Relaxed structures from a DFT study of randomly placed P atoms on Si sites in NiSi (Pnma); 6.2 per 100 lattice sites, or 12% of the Si sites

They can include metastable forms, forms that only their symmetry keeps from distorting, and reference structures, such as a clean host or a free molecule. Many lattices were held, and may come from another functional. Learned potentials proposed many of the starting structures, and made any amorphous part.

A periodic cell (96 Ni, 12 P and 84 Si atoms), relaxed in PBEsol with the lattice free:
192
Lattice="0.0014 6.6613 -11.0505 -10.2523 -6.6596 -5.5231 -10.2516 6.6576 5.5242" pbc="T T T"
Ni -10.302 -0.83 -14.866
Si -11.912 0.824 -14.247
Si -13.699 2.489 -13.386
P -8.617 2.501 -13.39
Ni -10.184 0.867 -12.787
Ni -10.184 4.131 -12.791
Ni -5.051 4.13 -12.782
Ni -15.344 4.098 -12.746
Ni -12.778 0.842 -12.07
Ni -7.658 0.888 -12.119
Ni -7.65 4.101 -12.108
Ni -12.789 4.153 -12.077
Si -6.048 5.804 -11.551
Si -11.155 -0.817 -11.525
Si -11.175 2.497 -11.49
Si -6.029 2.497 -11.482
Si -16.292 5.824 -11.531
Si -11.161 5.809 -11.526
Si -9.316 -2.518 -10.562
Si -9.338 0.844 -10.565
Si -4.186 4.139 -10.559
P -14.417 4.18 -10.612
Si -9.334 4.151 -10.581
Si -14.47 0.811 -10.549
Ni -12.856 -0.833 -10.022
Ni -7.748 -0.818 -10.018
Ni -12.904 2.511 -10.023
Ni -7.741 2.496 -10.01
Ni -17.97 5.751 -9.994
Ni -12.881 5.811 -10.026
Ni -7.73 5.811 -10.039
Ni -2.587 5.825 -10.038
Ni -15.43 2.567 -9.364
Ni -10.313 -4.204 -9.319
Ni -10.297 -0.839 -9.319
Ni -10.309 2.51 -9.306
Ni -5.167 2.486 -9.306
Ni -15.427 5.751 -9.336
Ni -10.296 5.808 -9.327
Ni -5.162 5.822 -9.332
Si -11.9 -2.497 -8.768
Si -11.897 0.841 -8.763
Si -6.766 4.158 -8.756
Si -1.65 4.154 -8.751
Si -16.999 7.474 -8.797
Si -11.88 7.47 -8.783
Si -6.766 7.481 -8.792
Si -6.791 0.838 -8.741
P -17.036 4.157 -8.688
Si -11.906 4.159 -8.739
P -13.728 9.162 -7.859
Si -13.718 -0.841 -7.814
Si -8.627 -0.835 -7.793
Si -13.745 2.502 -7.811
Si -8.602 2.504 -7.815
Si -3.48 2.496 -7.801
Si -18.872 5.832 -7.802
Si -13.728 5.822 -7.809
Si -8.591 5.825 -7.833
Si -3.492 5.839 -7.809
Si -8.619 9.168 -7.84
Ni -15.319 0.833 -7.272
Ni -5.081 0.835 -7.261
Ni -15.362 4.173 -7.25
Ni -10.202 4.17 -7.257
Ni -5.063 4.156 -7.263
Ni -15.32 7.517 -7.278
Ni -10.188 7.483 -7.278
Ni -10.224 -2.534 -7.235
Ni -10.203 0.853 -7.248
Ni -5.098 7.542 -7.238
Ni -10.229 10.848 -7.246
Ni -7.652 -2.514 -6.556
Ni -12.765 0.841 -6.563
Ni -17.891 4.145 -6.565
Ni -7.643 4.169 -6.562
Ni -2.496 4.162 -6.56
Ni -12.787 7.541 -6.596
Ni -7.615 7.504 -6.568
Ni -12.759 10.781 -6.572
Ni -7.63 10.814 -6.565
Ni -12.743 -2.516 -6.549
Ni -7.648 0.841 -6.539
Ni -12.779 4.161 -6.541
Si -11.163 -0.811 -5.994
Si -6.051 -0.832 -5.996
Si -16.276 2.483 -5.984
Si -11.172 2.507 -5.985
Si -6.052 2.504 -6.005
Si -11.186 5.844 -6.023
Si -6.023 5.812 -6.013
Si -16.315 5.864 -5.999
Si -11.137 9.126 -5.997
P -6.092 9.137 -5.997
P -11.178 12.456 -5.962
P -11.152 -4.152 -5.945
Si -14.464 -2.489 -5.056
Si -9.337 -2.471 -5.053
Si -14.455 0.838 -5.063
Si -4.228 0.851 -5.083
Si -4.181 4.142 -5.066
Si -9.365 4.176 -5.073
Si -14.482 7.495 -5.071
Si -9.29 7.48 -5.067
Si -9.355 10.796 -5.061
Si -9.284 -5.856 -5.04
Si -9.326 0.857 -5.028
Si -14.465 4.173 -5.038
Ni -12.827 -4.166 -4.515
Ni -7.745 -4.146 -4.473
Ni -12.868 -0.823 -4.496
Ni -7.74 -0.834 -4.489
Ni -17.965 2.443 -4.472
Ni -12.873 2.491 -4.485
Ni -2.593 2.452 -4.483
Ni -7.727 2.559 -4.46
Ni -7.711 5.776 -4.489
Ni -12.858 5.881 -4.491
Ni -12.834 9.098 -4.467
Ni -7.696 9.205 -4.484
Ni -10.28 -4.178 -3.808
Ni -15.449 -0.816 -3.778
Ni -10.3 -0.83 -3.786
Ni -5.161 -0.804 -3.795
Ni -15.439 2.49 -3.778
Ni -10.304 2.52 -3.778
Ni -5.189 2.509 -3.791
Ni -15.443 5.841 -3.802
Ni -10.318 5.85 -3.808
Ni -5.182 5.788 -3.792
Ni -10.311 9.12 -3.79
Si -11.902 -2.482 -3.222
Si -6.75 -2.471 -3.235
P -17.007 0.834 -3.191
Si -11.9 0.835 -3.222
Si -6.792 0.835 -3.229
P -1.644 0.849 -3.192
Si -17.037 4.173 -3.233
Si -11.911 4.166 -3.249
P -6.762 4.163 -3.197
P -11.899 7.478 -3.209
Si -6.761 7.488 -3.249
Si -13.743 -0.842 -2.3
Si -8.599 -0.828 -2.275
Si -3.488 -0.828 -2.279
Si -18.869 2.497 -2.296
Si -13.719 2.51 -2.274
Si -8.642 2.507 -2.259
Si -3.492 2.504 -2.29
Si -13.763 5.821 -2.304
Si -8.594 5.833 -2.324
Si -8.629 9.128 -2.286
Ni -15.35 0.838 -1.731
Ni -10.21 0.821 -1.726
Ni -5.072 0.834 -1.74
Ni -15.335 4.159 -1.73
Ni -10.219 4.226 -1.707
Ni -5.104 4.162 -1.738
Ni -10.248 7.435 -1.738
Ni -10.193 10.823 -1.737
Ni -12.746 7.47 -1.054
Ni -7.628 7.483 -1.056
Ni -17.899 0.832 -1.048
Ni -12.778 0.815 -1.027
Ni -7.636 0.848 -1.029
Ni -2.469 0.841 -1.04
Ni -12.742 4.205 -1.022
Ni -7.64 4.183 -1.043
Si -11.177 2.494 -0.486
Si -6.032 2.488 -0.456
Si -6.024 5.839 -0.464
Si -11.153 9.166 -0.479
Si -16.287 2.51 -0.436
P -11.17 5.824 -0.427
Si -4.203 0.824 0.45
Si -9.33 7.503 0.422
Si -14.484 0.823 0.471
Si -9.341 0.825 0.468
Si -14.452 4.196 0.463
Si -9.302 4.176 0.492
Ni -12.869 2.489 1.04
Ni -7.746 2.487 1.022
Ni -12.826 5.882 1.047
Ni -7.72 5.885 1.049
Ni -15.401 2.514 1.745
Ni -10.313 2.51 1.719
Ni -5.166 2.488 1.718
Ni -10.307 5.863 1.711
Si -6.771 4.148 2.269
Si -11.9 4.158 2.274
Si -8.612 5.814 3.227
Ni -10.234 7.479 3.827

A periodic cell (96 Ni, 12 P and 84 Si atoms), relaxed in PBEsol with the lattice free:
192
Lattice="0.0003 0.0021 -11.0754 -10.2715 -9.977 0.0021 -10.2695 9.975 -0.0016" pbc="T T T"
Si -14.472 -5.8 -10.593
Si -9.332 -5.803 -10.591
Si -14.494 -2.499 -10.595
Si -9.382 -2.501 -10.607
Si -4.203 -2.501 -10.62
Si -19.623 0.834 -10.617
Si -14.485 0.834 -10.614
P -9.315 0.815 -10.646
Si -4.213 0.81 -10.578
Si -14.493 4.172 -10.589
Si -9.375 4.171 -10.633
Si -9.338 7.474 -10.593
Ni -7.746 -7.478 -10.053
Ni -12.877 -0.838 -10.052
Ni -2.627 2.507 -10.067
Ni -12.886 -4.142 -10.013
Ni -7.745 -4.101 -9.997
Ni -7.749 -0.872 -10.019
Ni -2.613 -0.853 -10.037
Ni -18.028 -0.827 -10.044
Ni -12.891 2.504 -10.038
Ni -7.728 2.543 -9.998
Ni -12.878 5.818 -10.031
Ni -7.732 5.777 -10.002
Ni -10.314 -7.473 -9.36
Ni -15.452 -0.83 -9.354
Ni -10.29 -0.778 -9.372
Ni -10.273 2.434 -9.378
Ni -5.217 2.51 -9.364
Ni -10.327 9.152 -9.353
Ni -15.469 -4.163 -9.318
Ni -10.326 -4.165 -9.321
Ni -5.204 -4.124 -9.329
Ni -5.203 -0.871 -9.341
Ni -15.462 2.496 -9.35
Ni -10.3 5.817 -9.331
Si -11.929 -5.828 -8.779
Si -6.786 -5.819 -8.785
Si -17.057 -2.475 -8.777
Si -11.898 -2.471 -8.771
Si -17.053 0.829 -8.793
Si -11.945 0.837 -8.766
Si -6.777 0.812 -8.771
Si -1.652 0.839 -8.802
Si -11.897 4.142 -8.781
Si -11.911 7.476 -8.764
P -6.784 -2.489 -8.738
P -6.753 4.188 -8.743
Si -8.595 -7.475 -7.858
Si -13.734 -0.823 -7.873
P -8.671 2.464 -7.856
Si -3.496 2.495 -7.874
Si -13.734 5.815 -7.856
Si -13.757 -4.155 -7.827
Si -8.669 -4.192 -7.815
Si -18.923 -0.814 -7.847
Si -8.627 -0.838 -7.802
Si -3.5 -0.839 -7.826
Si -13.803 2.501 -7.823
Si -8.625 5.844 -7.802
Ni -10.243 -9.088 -7.252
Ni -10.218 -2.484 -7.268
Ni -5.086 0.843 -7.282
Ni -10.22 0.851 -7.269
Ni -10.198 4.129 -7.279
Ni -5.112 4.15 -7.281
Ni -10.221 7.488 -7.263
Ni -10.25 -5.887 -7.239
Ni -5.135 -2.535 -7.247
Ni -15.373 -2.437 -7.216
Ni -15.377 0.771 -7.25
Ni -15.38 4.22 -7.245
Ni -12.781 -5.841 -6.573
Ni -7.64 -5.807 -6.566
Ni -17.903 -2.463 -6.566
Ni -12.812 -2.48 -6.564
Ni -7.635 -2.526 -6.583
Ni -17.919 0.826 -6.58
Ni -12.801 0.838 -6.576
Ni -7.669 0.883 -6.596
Ni -2.507 0.852 -6.587
Ni -7.675 4.086 -6.627
Ni -12.79 4.151 -6.578
Ni -12.8 7.473 -6.573
P -11.209 -7.491 -5.969
Si -11.188 -4.156 -6.005
P -16.372 -0.807 -5.99
Si -11.188 -0.815 -6
Si -6.063 -0.795 -6.008
Si -0.92 -0.83 -6.011
Si -16.311 2.491 -6.016
Si -11.2 2.495 -5.99
Si -6.023 2.481 -5.971
Si -11.186 5.808 -6.01
Si -6.077 5.801 -6.021
P -6.063 -4.16 -5.948
Si -14.497 -5.835 -5.086
Si -9.341 -5.827 -5.07
P -14.444 -2.507 -5.099
Si -9.35 -2.479 -5.086
Si -4.213 -2.464 -5.075
Si -19.598 0.823 -5.065
Si -14.475 0.841 -5.053
Si -9.349 0.833 -5.062
Si -4.204 0.83 -5.078
Si -14.473 4.131 -5.073
Si -9.342 4.153 -5.064
Si -9.353 7.483 -5.068
Ni -7.747 -7.483 -4.5
Ni -7.719 -4.156 -4.49
Ni -12.9 -4.15 -4.488
Ni -12.904 -0.85 -4.5
Ni -17.986 -0.845 -4.502
Ni -7.746 -0.829 -4.503
Ni -2.613 -0.826 -4.495
Ni -12.877 2.492 -4.483
Ni -7.747 2.502 -4.5
Ni -2.586 2.497 -4.508
Ni -12.897 5.82 -4.496
Ni -7.741 5.821 -4.508
Ni -15.437 -0.892 -3.855
Ni -10.321 -7.496 -3.822
Ni -10.293 -4.157 -3.804
Ni -5.166 -4.156 -3.82
Ni -15.421 -4.113 -3.828
Ni -10.31 -0.825 -3.799
Ni -5.179 -0.817 -3.801
Ni -15.446 2.49 -3.805
Ni -10.32 2.485 -3.803
Ni -5.169 2.485 -3.803
Ni -10.317 5.811 -3.809
Ni -10.311 9.166 -3.811
Si -6.758 4.169 -3.251
Si -11.892 7.491 -3.263
Si -11.905 -5.813 -3.238
Si -6.772 -5.844 -3.233
Si -17.074 -2.509 -3.199
Si -11.897 -2.488 -3.237
Si -6.77 -2.47 -3.232
Si -17.042 0.824 -3.232
Si -11.916 0.817 -3.227
Si -6.783 0.837 -3.238
Si -1.66 0.822 -3.211
Si -11.908 4.154 -3.249
P -8.624 -4.157 -2.353
P -13.771 5.821 -2.359
Si -8.628 -7.488 -2.294
P -13.795 -4.172 -2.328
Si -18.892 -0.838 -2.298
Si -13.764 -0.837 -2.288
Si -8.606 -0.826 -2.302
Si -3.505 -0.812 -2.276
Si -13.752 2.493 -2.284
Si -8.618 2.509 -2.333
Si -3.459 2.489 -2.308
Si -8.618 5.803 -2.299
Ni -10.225 -9.148 -1.727
Ni -10.208 -5.788 -1.737
Ni -15.344 -2.516 -1.726
Ni -10.208 -2.521 -1.737
Ni -5.067 -2.532 -1.748
Ni -15.356 0.83 -1.736
Ni -10.213 0.834 -1.701
Ni -5.12 0.883 -1.686
Ni -5.08 4.125 -1.713
Ni -15.347 4.191 -1.735
Ni -10.229 4.153 -1.735
Ni -10.225 7.474 -1.733
Ni -12.812 -5.761 -1.061
Ni -7.673 -5.757 -1.06
Ni -12.815 -2.567 -1.06
Ni -7.681 -2.551 -1.068
Ni -12.82 4.231 -1.063
Ni -12.804 7.421 -1.078
Ni -17.928 -2.507 -1.025
Ni -17.923 0.825 -1.043
Ni -12.785 0.82 -1.033
Ni -2.526 0.836 -1.023
Ni -7.66 0.858 -1.015
Ni -7.633 4.138 -1.038
Si -11.194 -7.456 -0.486
Si -11.213 -0.869 -0.502
Si -6.067 -0.87 -0.499
Si -16.324 -0.837 -0.472
Si -0.939 -0.849 -0.484
Si -16.337 2.516 -0.495
Si -11.236 2.52 -0.494
Si -6.059 5.821 -0.459
Si -11.179 -4.161 -0.428
Si -6.049 -4.154 -0.433
P -6.073 2.511 -0.434
Si -11.164 5.822 -0.446

A periodic cell (96 Ni, 12 P and 84 Si atoms), relaxed in PBEsol with the lattice free:
192
Lattice="5.1016 0.003 -11.0261 10.2005 6.6951 5.51 5.1037 -13.3996 0.0044" pbc="T T T"
Si 5.992 -2.522 -10.549
Ni 7.611 -7.553 -9.999
Ni 7.597 -4.178 -9.989
Ni 7.573 -0.81 -9.992
Ni 10.175 -10.934 -9.303
Ni 10.154 -7.518 -9.297
Ni 10.154 -4.187 -9.303
Ni 5.077 -0.779 -9.317
Si 13.66 -9.227 -8.759
Si 8.57 -2.503 -8.773
Si 8.585 -9.226 -8.74
Si 8.55 -5.862 -8.746
Si 8.584 0.841 -8.742
Si 11.862 -10.892 -7.778
Si 6.747 -7.547 -7.789
Si 11.85 -7.53 -7.784
Si 6.753 -4.186 -7.772
Si 11.824 -4.195 -7.803
P 6.73 -0.823 -7.838
Si 11.853 -0.845 -7.773
Ni 15.367 -9.27 -7.251
Ni 10.248 -2.506 -7.254
Ni 10.267 -9.222 -7.236
Ni 10.249 -5.86 -7.248
Ni 15.363 -5.786 -7.236
Ni 5.176 -2.473 -7.242
Ni 5.16 0.812 -7.242
Ni 10.274 0.845 -7.247
Ni 7.685 -2.432 -6.57
Ni 7.687 0.777 -6.561
Ni 12.797 0.89 -6.576
Ni 12.776 4.125 -6.58
Ni 7.701 -9.229 -6.538
Ni 12.815 -9.218 -6.538
Ni 7.704 -5.873 -6.543
Ni 12.829 -5.833 -6.543
Ni 12.831 -2.536 -6.55
Si 9.306 -10.895 -5.987
Si 9.294 -7.545 -5.998
Si 14.414 -7.546 -6.026
Si 9.277 -4.171 -6.012
Si 4.186 -0.835 -5.955
Si 9.33 -0.833 -5.979
Si 14.392 -0.81 -5.984
Si 9.264 2.482 -5.988
Si 14.367 5.855 -5.987
P 14.394 -4.197 -5.93
Si 14.418 2.5 -5.942
Si 11.105 -5.864 -5.059
Si 6.004 -9.211 -5.022
Si 11.137 -9.232 -5.021
Si 6.012 -5.858 -5.044
Si 16.238 -5.87 -5.034
Si 6.027 -2.482 -5.017
Si 11.115 -2.507 -5.048
Si 16.218 -2.507 -5.013
Si 5.986 0.826 -5.042
Si 11.125 0.844 -5.033
Si 16.22 0.832 -5.024
Si 11.096 4.169 -5.035
Ni 7.609 -10.887 -4.484
Ni 7.605 -7.546 -4.481
Ni 12.707 -7.532 -4.508
Ni 17.81 -7.549 -4.503
Ni 7.593 -4.18 -4.513
Ni 12.728 -4.187 -4.504
Ni 17.804 -4.191 -4.478
Ni 2.463 -0.853 -4.486
Ni 12.696 -0.833 -4.486
Ni 12.697 2.518 -4.469
Ni 7.635 -0.781 -4.45
Ni 7.616 2.439 -4.449
Ni 10.168 -10.9 -3.773
Ni 5.061 -7.514 -3.777
Ni 10.147 -7.535 -3.794
Ni 15.259 -7.532 -3.813
Ni 5.043 -4.174 -3.799
Ni 10.161 -4.188 -3.811
Ni 15.247 -4.199 -3.8
Ni 5.049 -0.833 -3.761
Ni 10.148 -0.83 -3.772
Ni 15.249 -0.839 -3.785
Ni 10.126 2.501 -3.768
Ni 15.254 2.505 -3.761
Si 13.658 -9.201 -3.255
Si 8.56 -5.853 -3.26
Si 8.562 -2.526 -3.254
Si 8.566 -9.216 -3.23
Si 13.654 -5.881 -3.24
Si 18.739 -5.858 -3.21
Si 3.456 -2.511 -3.212
Si 13.659 -2.5 -3.223
Si 3.449 0.832 -3.226
P 8.586 0.83 -3.183
Si 13.651 0.834 -3.214
Si 13.678 4.193 -3.228
Si 6.753 -10.875 -2.299
Si 6.756 -7.527 -2.266
Si 11.822 -7.521 -2.304
Si 16.965 -7.534 -2.317
Si 6.738 -4.183 -2.312
Si 11.871 -4.194 -2.319
Si 16.916 -4.203 -2.27
Si 6.742 -0.862 -2.264
Si 1.639 -0.848 -2.288
Si 11.828 -0.85 -2.258
Si 6.737 2.523 -2.252
Si 11.83 2.525 -2.281
Ni 5.154 -9.214 -1.724
Ni 10.257 -9.21 -1.734
Ni 5.158 -5.854 -1.725
Ni 15.331 -5.918 -1.711
Ni 10.235 -5.814 -1.718
Ni 10.244 -2.579 -1.719
Ni 5.151 -2.52 -1.728
Ni 15.351 -2.509 -1.725
Ni 5.16 0.826 -1.721
Ni 10.23 0.845 -1.72
Ni 15.351 0.83 -1.726
Ni 10.226 4.247 -1.688
Ni 7.701 -9.22 -1.021
Ni 12.823 -9.179 -1.032
Ni 12.806 -5.87 -1.031
Ni 17.897 -5.875 -1.022
Ni 7.723 -5.824 -1.026
Ni 2.589 -2.503 -1.015
Ni 7.724 -2.535 -1.035
Ni 12.812 -2.531 -1.028
Ni 2.571 0.834 -1.023
Ni 7.715 0.824 -1.033
Ni 12.781 0.846 -1.019
Ni 12.779 4.199 -1.024
Si 9.301 -10.895 -0.475
Si 4.184 -7.545 -0.486
Si 9.287 -7.54 -0.489
P 14.339 -7.512 -0.478
Si 4.186 -4.189 -0.473
Si 14.404 -4.187 -0.484
Si 9.315 -0.861 -0.479
Si 4.19 -0.839 -0.468
Si 14.389 -0.832 -0.469
Si 9.28 2.52 -0.478
Si 14.4 2.522 -0.491
P 9.293 -4.187 -0.445
P 6.005 -12.55 0.423
Si 11.099 -9.191 0.448
P 11.15 4.167 0.447
Si 6.012 -9.201 0.494
Si 11.108 -5.89 0.461
Si 16.22 -5.854 0.48
Si 6.029 -5.85 0.478
Si 5.99 -2.513 0.454
Si 11.15 -2.522 0.458
Si 6.045 0.819 0.472
Si 11.083 0.825 0.506
Ni 7.59 -10.926 1.025
Ni 7.605 -7.54 1.029
Ni 7.648 -4.136 1.037
Ni 12.694 -0.83 1.034
Ni 12.684 2.526 1.021
Ni 12.753 -7.54 1.08
Ni 12.718 -4.243 1.068
Ni 7.628 -0.896 1.052
Ni 7.619 2.579 1.071
Ni 15.243 -7.591 1.688
Ni 10.162 -7.534 1.732
Ni 10.166 -4.181 1.714
Ni 15.228 -4.209 1.735
Ni 10.139 -0.904 1.737
Ni 5.064 -0.836 1.732
Ni 5.089 2.506 1.72
Ni 10.146 2.582 1.716
Si 8.596 0.834 2.234
Si 8.549 -5.877 2.28
P 13.712 -5.881 2.304
P 8.558 -2.515 2.334
Si 13.678 -2.49 2.263
Si 13.659 0.846 2.28
P 8.568 4.201 2.333
P 11.824 -4.163 3.185
Si 11.83 -0.839 3.246
P 6.71 2.479 3.204
Si 11.841 2.513 3.245
Si 11.793 -7.534 3.289
Ni 15.325 -5.865 3.793
Ni 10.227 -2.569 3.802
Ni 10.244 0.846 3.779
Ni 10.215 4.188 3.789
Ni 12.795 -5.803 4.431
Ni 12.768 -2.564 4.459
Ni 12.797 0.834 4.485
Si 14.409 -4.16 5.066
